Relaxed surfaces of Zr5Si4 (P41212)

Miller indices refer to the conventional cell with roughly a = 7.1 Å, c = 13.1 Å. A slab's termination, or an adsorbate's site, needn't be the most stable one. Unless it was free, the lattice is the bulk crystal's, which may come from another functional.

A (110) slab with H added as an adsorbate (HSi32Zr40), relaxed in RPBE with the first 37 atoms held:
73
Lattice="10.1685 0 0 0 13.1442 0 0 0 25.1685" pbc="T T F"
Zr 8.454 10.051 6.432
Si 6.932 5.431 6.801
Si 3.294 7.683 6.801
Zr 4.344 5.08 7.021
Zr 0.717 8.252 7.041
Zr 9.536 4.867 7.052
Zr 5.846 8.019 7.051
Si 8.39 7.409 7.499
Si 1.835 5.814 7.576
Si 0.444 10.92 7.813
Zr 5.083 0.012 7.943
Si 9.665 2.236 7.904
Si 3.88 2.48 7.858
Si 6.296 10.655 7.854
Zr 6.821 2.869 8.195
Zr 3.344 10.242 8.172
Zr 1.765 0.556 8.293
Zr 8.401 12.62 8.297
Zr 1.732 3.683 9.454
Zr 10.159 6.564 9.538
Zr 8.423 9.438 9.516
Si 8.917 4.08 9.564
Si 4.725 4.268 9.555
Zr 6.849 6.139 9.625
Zr 3.357 7.002 9.65
Si 5.456 8.866 9.571
Si 1.266 9.035 9.563
Si 3.344 12.334 10.046
Si 6.795 0.806 10.062
Zr 4.317 1.705 10.518
Zr 5.836 11.435 10.525
Zr 9.377 1.572 10.572
Zr 0.774 11.531 10.562
Si 1.762 0.979 11.064
Si 8.394 12.112 11.071
Zr 6.835 3.278 11.338
Zr 3.334 9.85 11.331
Si 1.775 5.548 11.594
Si 8.409 7.56 11.612
Zr 4.329 4.866 12.143
Zr 9.395 4.961 12.111
Zr 0.793 8.147 12.094
Zr 5.849 8.286 12.153
Si 6.827 5.77 12.531
Si 3.367 7.386 12.622
Zr 6.809 0.416 13.015
Zr 3.315 12.712 13.042
Si 4.734 2.305 13.103
Si 8.896 2.467 13.108
Zr 1.751 2.866 13.148
Si 1.243 10.652 13.105
Si 5.442 10.846 13.12
Zr 0.009 13.14 13.128
Zr 8.432 10.252 13.222
Zr 1.754 6.06 14.373
Zr 8.367 7.067 14.405
Zr 6.849 3.748 14.52
Zr 3.337 9.448 14.481
Zr 5.12 6.577 14.68
Si 3.87 4.091 14.811
Si 9.763 4.32 14.827
Si 0.464 8.82 14.752
Si 6.276 9.071 14.805
Si 8.334 12.391 15.091
Si 1.785 0.843 15.166
H 6.933 5.777 15.439
Zr 4.328 1.461 15.619
Zr 9.458 1.679 15.629
Zr 0.632 11.451 15.616
Zr 5.827 11.666 15.649
Si 6.88 1.139 15.86
Si 3.239 12.013 15.867
Zr 1.725 3.485 16.241

A (110) slab with H added as an adsorbate (HSi32Zr40), relaxed in RPBE with the first 37 atoms held:
73
Lattice="10.1685 0 0 0 13.1442 0 0 0 25.1685" pbc="T T F"
Zr 8.454 10.051 6.432
Si 6.932 5.431 6.801
Si 3.294 7.683 6.801
Zr 4.344 5.08 7.021
Zr 0.717 8.252 7.041
Zr 9.536 4.867 7.052
Zr 5.846 8.019 7.051
Si 8.39 7.409 7.499
Si 1.835 5.814 7.576
Si 0.444 10.92 7.813
Zr 5.083 0.012 7.943
Si 9.665 2.236 7.904
Si 3.88 2.48 7.858
Si 6.296 10.655 7.854
Zr 6.821 2.869 8.195
Zr 3.344 10.242 8.172
Zr 1.765 0.556 8.293
Zr 8.401 12.62 8.297
Zr 1.732 3.683 9.454
Zr 10.159 6.564 9.538
Zr 8.423 9.438 9.516
Si 8.917 4.08 9.564
Si 4.725 4.268 9.555
Zr 6.849 6.139 9.625
Zr 3.357 7.002 9.65
Si 5.456 8.866 9.571
Si 1.266 9.035 9.563
Si 3.344 12.334 10.046
Si 6.795 0.806 10.062
Zr 4.317 1.705 10.518
Zr 5.836 11.435 10.525
Zr 9.377 1.572 10.572
Zr 0.774 11.531 10.562
Si 1.762 0.979 11.064
Si 8.394 12.112 11.071
Zr 6.835 3.278 11.338
Zr 3.334 9.85 11.331
Si 1.775 5.541 11.593
Si 8.405 7.552 11.606
Zr 4.329 4.86 12.143
Zr 9.393 4.956 12.105
Zr 0.792 8.144 12.094
Zr 5.85 8.279 12.15
Si 6.823 5.764 12.617
Si 3.375 7.377 12.602
Zr 6.81 0.427 13.018
Zr 3.316 12.706 13.039
Si 4.71 2.297 13.1
Si 8.911 2.461 13.128
Si 1.25 10.65 13.101
Si 5.443 10.841 13.114
Zr 0.007 13.132 13.126
Zr 1.739 2.862 13.155
Zr 8.437 10.26 13.219
Zr 1.768 6.054 14.367
Zr 8.397 7.131 14.378
Zr 6.822 3.678 14.489
Zr 3.346 9.439 14.47
Zr 5.07 6.584 14.734
Si 3.882 4.087 14.814
Si 9.74 4.35 14.827
Si 0.503 8.806 14.762
Si 6.284 9.05 14.809
Si 1.776 0.807 15.14
Si 8.339 12.405 15.095
Zr 4.317 1.445 15.616
Zr 0.628 11.431 15.616
Zr 5.83 11.653 15.648
Zr 9.462 1.715 15.739
Si 6.872 1.117 15.836
Si 3.237 11.999 15.862
Zr 1.69 3.442 16.275
H 0.246 2.512 17.356

A (110) slab with N added as an adsorbate (NSi32Zr40), relaxed in RPBE with the first 37 atoms held:
73
Lattice="10.1685 0 0 0 13.1442 0 0 0 25.1685" pbc="T T F"
Zr 8.454 10.051 6.432
Si 6.932 5.431 6.801
Si 3.294 7.683 6.801
Zr 4.344 5.08 7.021
Zr 0.717 8.252 7.041
Zr 9.536 4.867 7.052
Zr 5.846 8.019 7.051
Si 8.39 7.409 7.499
Si 1.835 5.814 7.576
Si 0.444 10.92 7.813
Zr 5.083 0.012 7.943
Si 9.665 2.236 7.904
Si 3.88 2.48 7.858
Si 6.296 10.655 7.854
Zr 6.821 2.869 8.195
Zr 3.344 10.242 8.172
Zr 1.765 0.556 8.293
Zr 8.401 12.62 8.297
Zr 1.732 3.683 9.454
Zr 10.159 6.564 9.538
Zr 8.423 9.438 9.516
Si 8.917 4.08 9.564
Si 4.725 4.268 9.555
Zr 6.849 6.139 9.625
Zr 3.357 7.002 9.65
Si 5.456 8.866 9.571
Si 1.266 9.035 9.563
Si 3.344 12.334 10.046
Si 6.795 0.806 10.062
Zr 4.317 1.705 10.518
Zr 5.836 11.435 10.525
Zr 9.377 1.572 10.572
Zr 0.774 11.531 10.562
Si 1.762 0.979 11.064
Si 8.394 12.112 11.071
Zr 6.835 3.278 11.338
Zr 3.334 9.85 11.331
Si 1.775 5.553 11.586
Si 8.406 7.56 11.606
Zr 4.329 4.878 12.144
Zr 9.403 4.951 12.109
Zr 0.785 8.148 12.099
Zr 5.845 8.27 12.16
Si 6.83 5.779 12.456
Si 3.35 7.387 12.624
Zr 6.818 0.44 13.039
Zr 3.314 12.702 13.041
Si 4.721 2.304 13.103
Si 8.92 2.456 13.108
Zr 1.762 2.847 13.139
Si 1.237 10.652 13.101
Si 5.44 10.852 13.116
Zr 0.008 13.128 13.127
Zr 8.421 10.278 13.221
Zr 1.713 6.062 14.371
Zr 8.303 6.983 14.457
Zr 3.31 9.484 14.487
Zr 6.895 3.817 14.6
Si 3.816 4.084 14.774
Si 9.863 4.234 14.772
Zr 5.141 6.556 14.806
Si 0.465 8.813 14.774
Si 6.229 9.129 14.778
Si 8.338 12.377 15.095
Si 1.795 0.831 15.171
N 6.909 5.755 15.433
Zr 4.334 1.477 15.623
Zr 9.472 1.654 15.635
Zr 0.641 11.441 15.619
Zr 5.828 11.681 15.663
Si 6.889 1.117 15.895
Si 3.243 12.024 15.873
Zr 1.745 3.467 16.272

A (110) slab with N added as an adsorbate (NSi32Zr40), relaxed in RPBE with the first 37 atoms held:
73
Lattice="10.1685 0 0 0 13.1442 0 0 0 25.1685" pbc="T T F"
Zr 8.454 10.051 6.432
Si 6.932 5.431 6.801
Si 3.294 7.683 6.801
Zr 4.344 5.08 7.021
Zr 0.717 8.252 7.041
Zr 9.536 4.867 7.052
Zr 5.846 8.019 7.051
Si 8.39 7.409 7.499
Si 1.835 5.814 7.576
Si 0.444 10.92 7.813
Zr 5.083 0.012 7.943
Si 9.665 2.236 7.904
Si 3.88 2.48 7.858
Si 6.296 10.655 7.854
Zr 6.821 2.869 8.195
Zr 3.344 10.242 8.172
Zr 1.765 0.556 8.293
Zr 8.401 12.62 8.297
Zr 1.732 3.683 9.454
Zr 10.159 6.564 9.538
Zr 8.423 9.438 9.516
Si 8.917 4.08 9.564
Si 4.725 4.268 9.555
Zr 6.849 6.139 9.625
Zr 3.357 7.002 9.65
Si 5.456 8.866 9.571
Si 1.266 9.035 9.563
Si 3.344 12.334 10.046
Si 6.795 0.806 10.062
Zr 4.317 1.705 10.518
Zr 5.836 11.435 10.525
Zr 9.377 1.572 10.572
Zr 0.774 11.531 10.562
Si 1.762 0.979 11.064
Si 8.394 12.112 11.071
Zr 6.835 3.278 11.338
Zr 3.334 9.85 11.331
Si 1.764 5.555 11.589
Si 8.39 7.536 11.617
Zr 4.322 4.861 12.123
Zr 9.393 4.954 12.126
Zr 0.768 8.176 12.076
Zr 5.829 8.259 12.163
Si 6.817 5.759 12.647
Si 3.349 7.375 12.604
Zr 6.833 0.421 13.033
Zr 3.322 12.713 13.042
Zr 0.013 0 13.137
Si 4.736 2.244 13.066
Si 8.911 2.453 13.106
Si 1.243 10.67 13.098
Si 5.434 10.83 13.113
Zr 1.778 2.869 13.158
Zr 8.414 10.256 13.233
Zr 1.73 6.119 14.383
Zr 8.396 7.132 14.398
Zr 6.841 3.634 14.498
Zr 3.322 9.456 14.455
Si 4.012 3.987 14.723
Zr 4.858 6.534 14.85
Si 0.467 8.82 14.753
Si 6.243 9.006 14.837
Si 9.79 4.371 14.917
Si 8.343 12.39 15.122
Si 1.782 0.837 15.19
Zr 4.343 1.431 15.621
Zr 9.459 1.702 15.613
Zr 0.637 11.435 15.618
Zr 5.826 11.622 15.646
N 3.196 5.362 15.832
Si 6.896 1.094 15.907
Si 3.24 11.992 15.865
Zr 1.959 3.692 16.266
